Relaxed structures from a DFT study of interstitial O in a stack of amorphous HfO2 between TiN(111) electrodes with 5.2 more O per nm²

They can include metastable forms and reference structures, such as a clean host or a free molecule. Learned potentials proposed many of the starting structures, and made any amorphous part.

A periodic cell (Hf53N45O119Ti60), relaxed in r2SCAN:
277
Lattice="10.79 0 0 0.415 10.782 0 -0.3295 0.1799 26.0816" pbc="T T T"
Ti 7.961 1.797 0.035
Ti 8.848 4.674 0
Ti 7.53 9.773 0.046
Ti 5.84 3.973 0.073
Ti 6.636 6.812 0.051
Ti 4.681 9 0.06
N 8.402 0.134 1.127
N 0.471 0.85 1.125
N 3.351 1.56 1.104
N 6.272 2.274 1.124
N 9.181 3.02 1.143
N 1.286 3.734 1.081
N 4.166 4.467 1.087
N 7.13 5.149 1.126
N 10.02 5.892 1.13
N 2.143 6.615 1.079
N 7.93 8.045 1.114
N 10.84 8.748 1.079
N 2.964 9.513 1.084
N 5.027 7.327 1.169
N 5.889 10.222 1.156
Ti 6.691 0.626 2.328
Ti 9.604 1.333 2.296
Ti 1.695 2.051 2.305
Ti 4.616 2.773 2.302
Ti 7.512 3.491 2.32
Ti 10.431 4.228 2.311
Ti 2.542 4.934 2.275
Ti 5.424 5.648 2.315
Ti 8.353 6.363 2.312
Ti 0.464 7.096 2.271
Ti 3.376 7.8 2.293
Ti 6.288 8.52 2.328
Ti 9.203 9.246 2.306
Ti 1.302 9.97 2.295
Ti 4.205 10.692 2.304
N 1.715 8.298 3.539
N 2.124 0.394 3.559
N 5.024 1.108 3.579
N 7.937 1.832 3.575
N 10.835 2.547 3.569
N 2.94 3.257 3.557
N 5.855 3.977 3.571
N 8.771 4.692 3.578
N 0.873 5.415 3.554
N 3.778 6.136 3.554
N 6.699 6.85 3.57
N 9.599 7.567 3.558
N 4.614 9.027 3.562
N 7.527 9.726 3.575
N 10.436 10.453 3.56
Ti 8.355 0.166 4.827
Ti 0.459 0.875 4.83
Ti 6.253 2.314 4.834
Ti 4.186 4.455 4.793
Ti 7.125 5.191 4.847
Ti 9.997 5.892 4.843
Ti 2.112 6.61 4.782
Ti 5.044 7.363 4.83
Ti 7.935 8.053 4.828
Ti 10.857 8.781 4.819
Ti 2.955 9.508 4.827
Ti 5.852 10.217 4.842
Ti 3.361 1.588 4.859
Ti 9.175 3.021 4.852
Ti 1.285 3.735 4.851
N 6.695 0.633 5.996
N 9.581 1.361 6.033
N 4.596 2.78 6.029
N 7.507 3.538 6.042
N 2.499 4.931 5.96
N 5.465 5.685 5.987
N 8.341 6.366 6.03
N 0.455 7.109 5.986
N 3.393 7.847 5.981
N 6.281 8.522 6.048
N 9.2 9.267 5.981
N 1.287 9.956 6.018
N 1.686 2.086 6.067
N 10.418 4.228 6.082
N 4.204 10.707 6.054
Ti 3.747 6.113 6.99
Ti 2.102 0.371 7.112
Ti 7.888 1.866 7.149
Ti 5.8 4.012 7.139
Ti 9.573 7.572 7.067
Ti 1.762 8.244 7.114
Ti 7.539 9.749 7.099
Ti 10.399 10.471 7.116
Ti 5.099 1.097 7.178
Ti 10.786 2.552 7.196
Ti 2.965 3.338 7.153
Ti 8.748 4.729 7.239
Ti 0.895 5.497 7.158
Ti 6.71 6.835 7.211
Ti 4.644 9.05 7.199
O 4.996 7.305 8.327
O 8.283 0.263 8.365
O 3.354 1.58 8.377
O 6.237 2.446 8.422
O 1.294 3.832 8.406
O 4.131 4.579 8.392
O 10.941 8.76 8.431
O 2.835 9.502 8.389
O 6.058 10.135 8.438
O 9.057 2.86 8.518
O 7.088 5.056 8.497
O 9.989 6.093 8.455
O 2.245 6.537 8.45
O 8.101 8.207 8.622
O 0.317 0.737 8.66
Hf 3.932 6.312 9.678
Hf 1.435 9.954 9.825
Hf 9.934 7.652 9.914
Hf 9.396 1.237 9.99
Hf 6.803 3.66 10.024
Hf 7.387 9.623 10.081
Hf 3.661 1.383 10.262
Hf 1.051 4.361 10.301
O 9.455 9.955 10.393
O 10.632 2.843 10.576
O 7.599 1.826 10.741
O 5.401 5.266 10.757
O 3.134 10.489 10.821
O 5.208 0.109 10.873
O 5.083 2.715 10.908
O 0.244 6.16 10.853
O 5.976 8.206 10.903
O 3.316 7.737 10.973
O 0.729 8.545 11.04
O 2.422 2.788 11.138
O 2.711 5.319 11.307
O 8.435 7.761 11.317
O 8.007 5.034 11.412
O 0.275 0.475 11.526
Hf 6.672 6.528 11.906
Hf 4.51 9.271 11.883
Hf 1.65 7.066 12.104
Hf 4.177 4.057 12.23
O 7.661 10.2 12.192
Hf 6.276 1.297 12.294
Hf 0.752 2.311 12.471
O 0.323 4.31 12.605
O 9.416 2.311 12.731
Hf 9.153 4.331 12.96
O 2.621 8.858 12.991
Hf 8.793 8.834 13.128
O 2.255 0.961 13.208
O 5.569 5.119 13.266
O 4.999 7.86 13.435
Hf 1.201 10.297 13.422
O 5.193 10.571 13.416
O 4.782 2.43 13.484
O 10.753 7.849 13.452
O 7.592 7.159 13.603
O 2.732 3.785 13.816
O 9.968 10.374 13.849
O 2.087 6.499 14.141
O 6.953 1.336 14.32
O 0.333 1.526 14.488
Hf 9.119 1.452 14.59
Hf 6.291 3.533 14.562
O 8.432 3.43 14.699
O 9.524 5.569 14.681
Hf 3.11 1.958 14.765
Hf 3.367 8.127 14.805
O 7.72 9.365 14.916
Hf 6.288 7.297 15.159
O 2.082 9.773 15.207
Hf 6.077 10.703 15.162
Hf 0.193 6.762 15.297
Hf 2.901 4.909 15.582
O 6.793 5.397 15.559
O 4.352 6.502 15.581
O 4.65 3.788 15.744
O 5.098 8.97 15.81
O 4.21 0.936 16.11
O 10.298 8.508 16.129
O 1.018 5.104 16.3
O 2.349 2.823 16.396
Hf 8.588 4.633 16.421
O 1.962 7.463 16.485
O 8.739 0.973 16.575
O 7.019 3.16 16.725
Hf 8.714 9.65 16.854
O 7.257 8.011 16.983
Hf 1.288 9.372 17.03
O 9.924 3.306 17.286
O 6.86 10.684 17.267
O 9.79 6.092 17.363
Hf 5.491 4.651 17.586
O 3.416 5.101 17.6
O 1.597 0.441 17.652
O 3.394 9.015 17.774
O 7.392 5.322 17.941
O 10.462 10.268 17.91
Hf 5.455 9.141 17.987
Hf 10.539 1.487 18.088
Hf 3.179 1.836 18.129
Hf 7.158 1.773 18.236
O 5.167 2.724 18.288
Hf 0.41 4.697 18.287
Hf 3.029 6.992 18.267
O 5.107 7.046 18.267
Hf 8.286 7.003 18.581
O 8.6 9.087 18.836
O 1.089 2.81 18.998
O 1.231 8.632 18.997
O 4.573 10.816 19.001
O 8.99 1.591 19.347
O 1.603 5.952 19.393
Hf 2.669 10.121 19.572
O 7.241 3.352 19.711
O 5.135 4.986 19.75
O 9.839 4.651 19.847
O 6.276 1.062 19.917
O 5.962 8.807 19.933
O 3.406 2.715 20.002
Hf 10.292 9.416 19.951
O 0.487 0.332 20.054
O 3.441 7.812 20.164
O 7.487 6.56 20.311
Hf 5.345 3.022 20.465
Hf 5.375 6.815 20.567
Hf 1.772 1.917 20.907
Hf 8.86 3.124 20.872
Hf 5.573 10.577 21.002
Hf 9.476 6.327 21.18
O 0.069 7.85 21.196
Hf 1.926 6.806 21.277
O 3.203 10.827 21.494
O -0.093 2.613 21.844
O 4.918 1.579 22.021
O 3.656 6.032 21.97
O 10.051 10.212 21.981
O 8.497 4.712 22.177
O 0.583 5.522 22.156
O 7.298 10.22 22.199
O 7.73 2.108 22.344
O 2.477 3.325 22.423
O 5.597 4.062 22.392
O 6.213 6.835 22.458
O 5.032 9.141 22.484
O 8.84 7.657 22.604
O 1.874 8.427 22.554
Hf 8.431 0.436 23.218
Hf 7.036 8.511 23.219
Hf 10.685 8.605 23.247
Hf 0.656 3.806 23.344
Hf 3.748 4.631 23.378
Hf 7.065 5.282 23.44
Hf 3.325 9.552 23.359
Hf 5.929 2.278 23.562
O 8.872 9.458 24.486
O 2.153 5.027 24.619
O 0.931 9.987 24.595
O 6.573 0.709 24.676
O 4.32 2.981 24.707
O 7.122 3.645 24.743
O 5.137 5.65 24.689
O 9.263 1.453 24.787
O 1.279 2.342 24.765
O 10.101 4.36 24.788
O 7.895 6.543 24.796
O 0.109 7.297 24.78
O 3.194 8.09 24.815
O 3.861 10.851 24.803
O 6.045 8.691 24.936
Ti 1.744 0.611 25.988
Ti 0.528 5.631 26.029
Ti 3.495 6.389 26.037
Ti 1.409 8.48 26.047
Ti 10.185 10.618 26.049
Ti 4.68 1.252 26.057
Ti 10.485 2.674 26.063
Ti 2.61 3.381 26.061
Ti 9.248 7.683 26.062

A periodic cell (Hf53N45O119Ti60), relaxed in r2SCAN:
277
Lattice="10.79 0 0 0.415 10.782 0 -0.3295 0.1799 26.0816" pbc="T T T"
Ti 7.986 1.805 0.038
Ti 8.866 4.676 0.001
Ti 6.657 6.814 0.048
Ti 7.555 9.776 0.04
Ti 5.858 3.978 0.069
Ti 4.694 8.999 0.052
N 8.419 0.137 1.129
N 0.492 0.849 1.121
N 3.369 1.56 1.108
N 6.292 2.275 1.119
N 9.204 3.023 1.143
N 1.308 3.737 1.084
N 4.186 4.467 1.086
N 7.15 5.15 1.127
N 10.041 5.89 1.128
N 2.162 6.616 1.079
N 7.951 8.047 1.114
N 10.86 8.749 1.079
N 2.983 9.513 1.084
N 5.047 7.33 1.166
N 5.908 10.221 1.153
Ti 6.714 0.628 2.328
Ti 9.625 1.332 2.296
Ti 1.722 2.051 2.307
Ti 4.636 2.772 2.304
Ti 7.533 3.492 2.321
Ti 10.451 4.227 2.314
Ti 2.564 4.938 2.276
Ti 5.446 5.651 2.314
Ti 8.377 6.362 2.312
Ti 0.484 7.096 2.271
Ti 3.398 7.8 2.296
Ti 6.308 8.522 2.326
Ti 9.222 9.248 2.311
Ti 1.323 9.97 2.296
Ti 4.224 10.695 2.305
N 1.738 8.295 3.54
N 2.147 0.392 3.56
N 5.045 1.105 3.578
N 7.961 1.831 3.573
N 0.072 2.546 3.57
N 2.962 3.256 3.558
N 5.876 3.976 3.569
N 8.796 4.692 3.576
N 0.897 5.413 3.556
N 3.801 6.136 3.554
N 6.721 6.852 3.567
N 9.621 7.566 3.559
N 4.638 9.025 3.563
N 7.549 9.725 3.575
N 10.46 10.45 3.559
Ti 8.379 0.162 4.828
Ti 0.486 0.871 4.826
Ti 6.276 2.307 4.828
Ti 9.205 3.017 4.841
Ti 4.204 4.451 4.789
Ti 7.148 5.189 4.841
Ti 10.022 5.889 4.846
Ti 2.139 6.604 4.786
Ti 5.07 7.358 4.829
Ti 7.958 8.05 4.827
Ti 10.885 8.778 4.818
Ti 2.978 9.508 4.829
Ti 5.878 10.212 4.841
Ti 3.388 1.582 4.863
Ti 1.314 3.732 4.857
N 6.72 0.628 6.001
N 9.618 1.358 6.025
N 4.616 2.774 6.031
N 7.533 3.534 6.028
N 2.529 4.93 5.967
N 5.491 5.682 5.986
N 8.366 6.36 6.027
N 0.484 7.103 5.989
N 3.417 7.843 5.984
N 9.224 9.263 5.988
N 1.317 9.948 6.015
N 1.71 2.081 6.078
N 10.445 4.225 6.085
N 6.311 8.522 6.051
N 4.227 10.701 6.056
Ti 3.775 6.107 7.004
Ti 2.123 0.361 7.12
Ti 7.926 1.866 7.138
Ti 5.819 4.011 7.13
Ti 9.599 7.561 7.069
Ti 1.79 8.231 7.126
Ti 7.569 9.747 7.126
Ti 10.438 10.465 7.116
Ti 5.125 1.089 7.178
Ti 0.009 2.557 7.21
Ti 2.988 3.345 7.17
Ti 8.77 4.718 7.245
Ti 0.93 5.494 7.173
Ti 6.75 6.832 7.214
Ti 4.668 9.043 7.196
O 8.384 0.274 8.297
O 5.023 7.301 8.303
O 3.38 1.568 8.366
O 6.283 2.422 8.359
O 1.31 3.833 8.406
O 4.167 4.601 8.374
O 7.09 5.038 8.431
O 10.008 6.077 8.419
O 2.323 6.568 8.431
O 10.949 8.734 8.425
O 2.866 9.496 8.381
O 6.075 10.107 8.444
O 9.085 2.862 8.481
O 8.075 8.149 8.585
O 0.342 0.671 8.664
Hf 4.033 6.364 9.755
Hf 9.885 7.646 9.943
Hf 1.454 9.891 9.854
Hf 9.376 1.141 10.021
Hf 6.847 3.619 10.026
Hf 7.225 9.429 10.173
Hf 3.625 1.328 10.263
Hf 0.997 4.343 10.33
O 9.337 9.865 10.382
O 10.65 2.744 10.531
O 7.579 1.76 10.716
O 5.429 5.153 10.715
O 0.236 6.167 10.813
O 5.071 2.618 10.853
O 5.849 8.101 10.93
O 3.108 10.447 10.857
O 5.579 10.805 10.877
O 3.223 7.744 10.968
O 2.418 2.755 11.132
O 8.214 4.839 11.1
O 0.661 8.536 11.071
O 2.702 5.309 11.242
O 8.401 7.646 11.338
O 0.23 0.414 11.5
Hf 4.479 9.196 11.953
Hf 6.813 6.015 12.106
Hf 1.595 7.034 12.128
Hf 6.222 1.251 12.245
Hf 4.105 3.991 12.158
O 7.564 10.118 12.192
Hf 0.708 2.287 12.458
O 0.344 4.289 12.501
O 9.358 2.259 12.679
Hf 9.078 4.281 12.942
O 2.539 8.823 13.013
Hf 8.729 8.766 13.119
O 2.209 0.941 13.2
O 5.248 5.2 13.305
O 4.791 2.45 13.434
Hf 1.143 10.274 13.424
O 5.146 10.633 13.442
O 10.708 7.788 13.462
O 4.878 7.947 13.575
O 7.462 7.254 13.65
O 2.684 3.736 13.785
O 9.919 10.323 13.796
O 6.923 1.361 14.229
O 2.065 6.48 14.169
O 0.259 1.485 14.44
Hf 6.328 3.68 14.401
Hf 9.05 1.401 14.541
Hf 3.151 1.93 14.702
O 8.432 3.377 14.708
O 9.526 5.535 14.684
Hf 3.295 8.139 14.856
O 7.718 9.442 14.958
Hf 6.222 7.351 15.206
O 2.019 9.784 15.226
Hf 6.08 10.748 15.17
Hf 0.158 6.743 15.32
Hf 2.903 4.874 15.544
O 6.735 5.439 15.601
O 4.675 3.83 15.695
O 4.278 6.554 15.71
O 5.082 9.038 15.858
O 4.212 0.966 16.139
O 10.264 8.518 16.143
O 2.363 2.8 16.336
O 1.029 5.084 16.305
Hf 8.572 4.627 16.39
O 1.885 7.462 16.537
O 8.733 0.982 16.561
O 7.022 3.178 16.731
Hf 8.696 9.666 16.866
O 7.24 8.046 17.011
Hf 1.248 9.366 17.049
O 9.912 3.325 17.288
O 9.791 6.097 17.345
O 6.855 10.72 17.296
Hf 5.503 4.652 17.503
O 3.409 5.045 17.603
O 1.582 0.446 17.652
O 3.373 9.007 17.775
O 7.401 5.322 17.947
O 10.44 10.289 17.928
Hf 5.443 9.166 17.989
Hf 10.528 1.506 18.063
Hf 3.181 1.849 18.078
Hf 7.151 1.796 18.215
Hf 3.063 6.955 18.221
O 5.169 2.738 18.273
Hf 0.41 4.71 18.261
O 5.13 7.06 18.282
Hf 8.287 7 18.566
O 8.598 9.088 18.859
O 1.081 2.822 18.978
O 1.206 8.662 19.039
O 4.565 10.83 18.998
O 8.991 1.615 19.341
O 1.604 5.968 19.373
Hf 2.66 10.136 19.56
O 7.235 3.371 19.727
O 5.124 5.005 19.756
O 6.27 1.089 19.92
O 9.843 4.661 19.857
O 3.396 2.721 19.975
O 5.959 8.833 19.953
Hf 10.286 9.442 19.952
O 0.482 0.356 20.063
O 3.444 7.804 20.141
O 7.494 6.579 20.315
Hf 5.327 3.055 20.434
Hf 5.377 6.827 20.546
Hf 8.858 3.139 20.848
Hf 1.766 1.931 20.873
Hf 5.566 10.604 20.978
Hf 9.471 6.334 21.168
Hf 1.924 6.834 21.235
O 0.053 7.856 21.205
O 3.213 10.839 21.486
O -0.094 2.62 21.849
O 4.912 1.61 22.016
O 3.638 6.053 21.978
O 10.071 10.226 22.003
O 8.504 4.721 22.183
O 0.599 5.533 22.157
O 7.303 10.253 22.213
O 7.744 2.117 22.363
O 2.484 3.342 22.424
O 5.603 4.08 22.404
O 6.207 6.846 22.462
O 1.873 8.449 22.541
O 5.037 9.168 22.493
O 8.835 7.67 22.616
Hf 8.448 0.445 23.215
Hf 7.027 8.531 23.199
Hf 10.688 8.602 23.239
Hf 0.661 3.818 23.315
Hf 3.324 9.576 23.338
Hf 3.75 4.652 23.363
Hf 7.074 5.298 23.427
Hf 5.942 2.286 23.533
O 8.874 9.478 24.505
O 2.182 5.033 24.641
O 0.942 9.99 24.613
O 6.559 0.744 24.699
O 4.35 2.984 24.707
O 7.133 3.66 24.744
O 5.143 5.66 24.702
O 9.275 1.456 24.797
O 1.299 2.352 24.77
O 10.129 4.362 24.796
O 7.915 6.526 24.81
O 0.124 7.305 24.787
O 3.203 8.103 24.811
O 3.874 10.853 24.806
O 6.068 8.693 24.938
Ti 1.764 0.615 25.986
Ti 0.55 5.633 26.028
Ti 3.513 6.395 26.032
Ti 1.432 8.48 26.044
Ti 10.195 10.618 26.05
Ti 4.69 1.252 26.067
Ti 10.509 2.678 26.061
Ti 2.627 3.379 26.059
Ti 9.266 7.685 26.062

A periodic cell (Hf53N45O119Ti60), relaxed in r2SCAN:
277
Lattice="10.79 0 0 0.415 10.782 0 -0.3295 0.1799 26.0816" pbc="T T T"
Ti 7.993 1.802 0.036
Ti 8.872 4.673 -0.001
Ti 6.664 6.811 0.046
Ti 7.561 9.774 0.038
Ti 5.865 3.976 0.067
Ti 4.7 8.997 0.05
N 8.425 0.135 1.127
N 0.498 0.847 1.119
N 3.375 1.558 1.106
N 6.298 2.273 1.117
N 9.21 3.02 1.141
N 1.315 3.734 1.082
N 4.193 4.465 1.084
N 7.156 5.147 1.125
N 10.048 5.888 1.126
N 2.169 6.614 1.077
N 7.957 8.044 1.112
N 10.867 8.747 1.077
N 2.99 9.511 1.082
N 5.054 7.328 1.164
N 5.915 10.219 1.151
Ti 6.721 0.626 2.325
Ti 9.632 1.33 2.294
Ti 1.728 2.049 2.305
Ti 4.643 2.769 2.302
Ti 7.54 3.49 2.319
Ti 10.458 4.225 2.312
Ti 2.571 4.935 2.274
Ti 5.452 5.649 2.312
Ti 8.383 6.36 2.31
Ti 0.491 7.094 2.269
Ti 3.405 7.798 2.294
Ti 6.315 8.52 2.324
Ti 9.229 9.245 2.309
Ti 1.33 9.968 2.294
Ti 4.23 10.693 2.303
N 1.745 8.293 3.538
N 2.154 0.39 3.558
N 5.052 1.103 3.576
N 7.967 1.829 3.571
N 0.078 2.544 3.568
N 2.969 3.253 3.555
N 5.882 3.974 3.567
N 8.802 4.69 3.574
N 0.904 5.41 3.554
N 3.808 6.134 3.552
N 6.728 6.85 3.565
N 9.628 7.564 3.557
N 4.645 9.023 3.561
N 7.556 9.723 3.573
N 10.467 10.448 3.557
Ti 8.385 0.16 4.826
Ti 0.493 0.869 4.824
Ti 6.283 2.305 4.826
Ti 9.212 3.015 4.839
Ti 4.211 4.449 4.787
Ti 7.155 5.187 4.839
Ti 10.029 5.887 4.844
Ti 2.146 6.602 4.783
Ti 5.076 7.356 4.827
Ti 7.965 8.048 4.825
Ti 10.892 8.776 4.816
Ti 2.984 9.507 4.827
Ti 5.885 10.21 4.839
Ti 3.395 1.58 4.861
Ti 1.321 3.73 4.854
N 6.727 0.626 5.999
N 9.624 1.356 6.023
N 4.623 2.772 6.029
N 7.54 3.532 6.026
N 2.535 4.928 5.965
N 5.497 5.68 5.984
N 8.372 6.358 6.024
N 0.491 7.101 5.987
N 3.423 7.841 5.981
N 6.317 8.52 6.048
N 9.231 9.261 5.986
N 1.323 9.946 6.013
N 1.716 2.079 6.076
N 10.452 4.223 6.083
N 4.234 10.699 6.054
Ti 3.782 6.105 7.002
Ti 2.129 0.358 7.118
Ti 7.933 1.864 7.136
Ti 5.826 4.01 7.128
Ti 9.606 7.559 7.067
Ti 1.796 8.229 7.124
Ti 7.575 9.745 7.123
Ti 10.445 10.463 7.114
Ti 5.132 1.087 7.176
Ti 0.016 2.554 7.207
Ti 2.995 3.343 7.168
Ti 8.776 4.716 7.243
Ti 0.937 5.492 7.17
Ti 6.757 6.83 7.212
Ti 4.674 9.041 7.193
O 8.391 0.271 8.295
O 5.03 7.299 8.3
O 3.387 1.566 8.364
O 6.29 2.42 8.357
O 1.317 3.831 8.404
O 4.174 4.6 8.372
O 7.097 5.036 8.429
O 10.015 6.075 8.417
O 2.33 6.567 8.429
O 10.955 8.731 8.424
O 2.873 9.494 8.379
O 6.081 10.104 8.442
O 9.091 2.86 8.479
O 8.081 8.147 8.583
O 0.349 0.668 8.662
Hf 4.04 6.365 9.754
Hf 9.89 7.644 9.941
Hf 1.461 9.888 9.852
Hf 9.382 1.139 10.019
Hf 6.854 3.617 10.024
Hf 7.23 9.427 10.17
Hf 3.631 1.327 10.261
Hf 1.005 4.342 10.327
O 9.342 9.862 10.38
O 10.657 2.743 10.529
O 7.585 1.758 10.714
O 5.436 5.152 10.713
O 0.243 6.165 10.81
O 5.077 2.616 10.85
O 5.853 8.097 10.926
O 3.113 10.446 10.856
O 5.584 10.803 10.875
O 3.226 7.745 10.964
O 2.424 2.755 11.13
O 8.221 4.838 11.097
O 0.665 8.535 11.07
O 2.709 5.309 11.24
O 8.405 7.643 11.336
O 0.236 0.413 11.496
Hf 4.484 9.193 11.95
Hf 6.82 6.014 12.103
Hf 1.6 7.032 12.126
Hf 6.228 1.249 12.242
Hf 4.112 3.99 12.155
O 7.568 10.115 12.19
Hf 0.714 2.286 12.455
O 0.35 4.288 12.5
O 9.364 2.257 12.676
Hf 9.084 4.279 12.939
O 2.545 8.821 13.011
Hf 8.736 8.764 13.116
O 2.215 0.94 13.198
O 5.255 5.199 13.303
O 4.797 2.448 13.431
Hf 1.15 10.273 13.421
O 5.15 10.632 13.441
O 10.713 7.782 13.46
O 7.467 7.253 13.648
O 4.884 7.945 13.572
O 2.69 3.734 13.783
O 9.926 10.321 13.791
O 6.928 1.36 14.226
O 2.071 6.478 14.167
O 0.264 1.483 14.437
Hf 6.334 3.678 14.398
Hf 9.055 1.398 14.538
Hf 3.159 1.928 14.7
O 8.438 3.374 14.705
O 9.531 5.532 14.683
Hf 3.3 8.137 14.853
O 7.726 9.443 14.955
Hf 6.227 7.347 15.204
O 2.025 9.78 15.223
Hf 6.087 10.745 15.168
Hf 0.164 6.74 15.317
Hf 2.909 4.871 15.542
O 6.741 5.436 15.599
O 4.681 3.827 15.693
O 4.284 6.551 15.707
O 5.089 9.035 15.856
O 4.219 0.964 16.137
O 10.271 8.516 16.141
O 2.37 2.798 16.333
O 1.035 5.081 16.303
Hf 8.579 4.624 16.388
O 1.892 7.46 16.535
O 8.74 0.98 16.558
O 7.029 3.175 16.728
Hf 8.702 9.664 16.864
O 7.247 8.043 17.007
Hf 1.254 9.363 17.047
O 9.918 3.322 17.287
O 9.797 6.095 17.343
O 6.861 10.717 17.294
Hf 5.51 4.649 17.5
O 1.589 0.444 17.649
O 3.416 5.042 17.601
O 3.38 9.005 17.772
O 7.407 5.319 17.944
O 10.447 10.287 17.926
Hf 5.45 9.164 17.987
Hf 10.535 1.504 18.061
Hf 3.187 1.847 18.076
Hf 7.157 1.793 18.213
Hf 3.069 6.952 18.219
O 5.176 2.736 18.271
Hf 0.416 4.709 18.259
O 5.137 7.058 18.279
Hf 8.293 6.998 18.564
O 8.604 9.085 18.857
O 1.088 2.82 18.975
O 1.213 8.66 19.037
O 4.571 10.827 18.996
O 8.998 1.612 19.339
O 1.611 5.965 19.371
Hf 2.667 10.134 19.558
O 7.242 3.369 19.725
O 5.131 5.003 19.753
O 6.276 1.086 19.918
O 9.85 4.658 19.855
Hf 10.293 9.44 19.95
O 3.403 2.719 19.973
O 5.966 8.83 19.95
O 0.489 0.354 20.061
O 3.45 7.801 20.139
O 7.5 6.577 20.313
Hf 5.333 3.053 20.432
Hf 5.383 6.825 20.544
Hf 8.865 3.136 20.846
Hf 1.773 1.929 20.87
Hf 5.573 10.602 20.976
Hf 9.477 6.331 21.165
Hf 1.931 6.832 21.233
O 0.059 7.853 21.203
O 3.22 10.837 21.484
O -0.088 2.618 21.847
O 4.919 1.607 22.013
O 3.645 6.051 21.976
O 10.078 10.224 22.001
O 8.511 4.719 22.181
O 0.606 5.531 22.155
O 7.31 10.251 22.211
O 7.751 2.115 22.361
O 2.491 3.34 22.422
O 5.61 4.077 22.402
O 6.214 6.843 22.46
O 1.88 8.448 22.538
O 5.044 9.166 22.491
O 8.841 7.668 22.614
Hf 8.455 0.442 23.213
Hf 7.034 8.528 23.197
Hf 10.695 8.6 23.237
Hf 0.667 3.816 23.312
Hf 3.331 9.574 23.336
Hf 3.757 4.65 23.361
Hf 7.081 5.295 23.424
Hf 5.949 2.284 23.531
O 8.88 9.476 24.503
O 2.189 5.031 24.639
O 0.949 9.988 24.61
O 6.566 0.742 24.698
O 4.357 2.981 24.705
O 7.139 3.657 24.742
O 5.149 5.658 24.7
O 9.282 1.454 24.795
O 1.305 2.349 24.768
O 10.136 4.36 24.794
O 7.922 6.524 24.808
O 0.131 7.303 24.785
O 3.209 8.101 24.809
O 3.88 10.851 24.804
O 6.075 8.691 24.935
Ti 1.771 0.613 25.984
Ti 0.556 5.631 26.026
Ti 3.519 6.393 26.03
Ti 1.439 8.478 26.042
Ti 10.202 10.616 26.048
Ti 4.696 1.25 26.065
Ti 10.516 2.676 26.059
Ti 2.634 3.377 26.057
Ti 9.273 7.683 26.06
